Relaxed surfaces of ZrC3Sc2N3Hf3 (Pmma)

Miller indices refer to the conventional cell with roughly a = 4.6 Å, b = 4.6 Å, c = 13.8 Å. A slab's termination, or an adsorbate's site, needn't be the most stable one. Unless it was free, the lattice is the bulk crystal's, which may come from another functional.

A (001) slab (6 C, 6 Hf, 6 N, 4 Sc and 2 Zr atoms), relaxed in r2SCAN:
24
Lattice="4.5937 0 0 0 4.5906 0 0 0 26.5841" pbc="T T F"
N 0 1.148 7.59
Sc 2.297 1.148 7.568
Sc 0 3.443 7.564
N 2.297 3.443 7.559
Hf 0 1.148 9.773
C 2.297 1.148 9.804
C 0 3.443 9.802
Hf 2.297 3.443 9.786
N 0 1.148 12.112
Hf 2.297 1.148 12.125
Zr 0 3.443 12.115
C 2.297 3.443 12.135
C 2.297 1.148 14.449
Zr 0 1.148 14.469
N 0 3.443 14.472
Hf 2.297 3.443 14.459
C 0 1.148 16.782
Hf 2.297 1.148 16.798
Hf 0 3.443 16.811
C 2.297 3.443 16.78
Sc 0 1.148 19.02
N 2.297 1.148 19.025
N 0 3.443 18.994
Sc 2.297 3.443 19.016

A (001) slab with CO added as an adsorbate (13 C, 12 Hf, 12 N, 1 O, 8 Sc and 4 Zr atoms), relaxed in r2SCAN with the first 24 atoms held:
50
Lattice="4.5937 4.5906 0 -4.5937 4.5906 0 0 0 26.5841" pbc="T T F"
N 0 1.148 6.34
N -2.297 3.443 6.309
Sc 0 3.443 6.314
N 2.297 3.443 6.309
Sc -2.297 5.738 6.318
N 0 5.738 6.34
Sc 2.297 5.738 6.318
Sc 0 8.033 6.314
Hf 0 1.148 8.523
Hf -2.297 3.443 8.536
Hf 2.297 3.443 8.536
Hf 0 5.738 8.523
C 0 3.443 8.552
C -2.297 5.738 8.554
C 2.297 5.738 8.554
C 0 8.033 8.552
N 0 1.148 10.862
C -2.297 3.443 10.885
Zr 0 3.443 10.865
C 2.297 3.443 10.885
Hf -2.297 5.738 10.875
N 0 5.738 10.862
Hf 2.297 5.738 10.875
Zr 0 8.033 10.865
Zr 0 1.148 13.23
Hf -2.299 3.443 13.2
N -0.001 3.444 13.216
Hf 2.295 3.443 13.2
C -2.297 5.738 13.187
Zr 0 5.738 13.229
C 2.297 5.738 13.2
N -0.001 8.032 13.216
C 0 1.148 15.524
Hf -2.303 5.738 15.51
C 0.003 5.739 15.523
Hf 2.297 5.738 15.526
C -2.298 3.437 15.554
Hf 0.001 3.447 15.588
C 2.296 3.449 15.555
Hf 0.001 8.029 15.587
N -2.3 5.733 17.647
N 0 3.451 17.74
N 0.002 8.028 17.739
Sc -2.299 3.333 17.784
Sc 2.296 3.555 17.788
N 2.285 5.738 17.807
Sc 0.021 1.149 17.88
Sc 0.023 5.739 17.911
C -2.479 5.749 19
O -1.392 5.764 19.694

A (001) slab with CO added as an adsorbate (13 C, 12 Hf, 12 N, 1 O, 8 Sc and 4 Zr atoms), relaxed in r2SCAN with the first 24 atoms held:
50
Lattice="4.5937 4.5906 0 -4.5937 4.5906 0 0 0 26.5841" pbc="T T F"
N 0 1.148 6.34
N -2.297 3.443 6.309
Sc 0 3.443 6.314
N 2.297 3.443 6.309
Sc -2.297 5.738 6.318
N 0 5.738 6.34
Sc 2.297 5.738 6.318
Sc 0 8.033 6.314
Hf 0 1.148 8.523
Hf -2.297 3.443 8.536
Hf 2.297 3.443 8.536
Hf 0 5.738 8.523
C 0 3.443 8.552
C -2.297 5.738 8.554
C 2.297 5.738 8.554
C 0 8.033 8.552
N 0 1.148 10.862
C -2.297 3.443 10.885
Zr 0 3.443 10.865
C 2.297 3.443 10.885
Hf -2.297 5.738 10.875
N 0 5.738 10.862
Hf 2.297 5.738 10.875
Zr 0 8.033 10.865
Zr 0 1.148 13.222
Hf -2.296 3.444 13.208
N 0 3.445 13.218
Hf 2.297 3.444 13.208
C -2.295 5.739 13.195
Zr 0 5.739 13.222
C 2.296 5.739 13.195
N 0 8.033 13.218
C 0.001 1.149 15.518
C -2.296 3.444 15.532
C 2.298 3.444 15.533
C 0.001 5.74 15.527
Hf 0.001 3.44 15.565
Hf -2.3 5.74 15.551
Hf 2.302 5.74 15.552
Hf 0.001 8.04 15.565
N 0.002 3.457 17.742
N 0.002 8.024 17.742
Sc 0.002 1.15 17.804
Sc -2.296 3.445 17.769
Sc 2.298 3.445 17.769
N -2.282 5.74 17.772
Sc 0 5.74 17.766
N 2.284 5.74 17.772
C -0.008 1.164 20.22
O -0.007 1.174 21.352
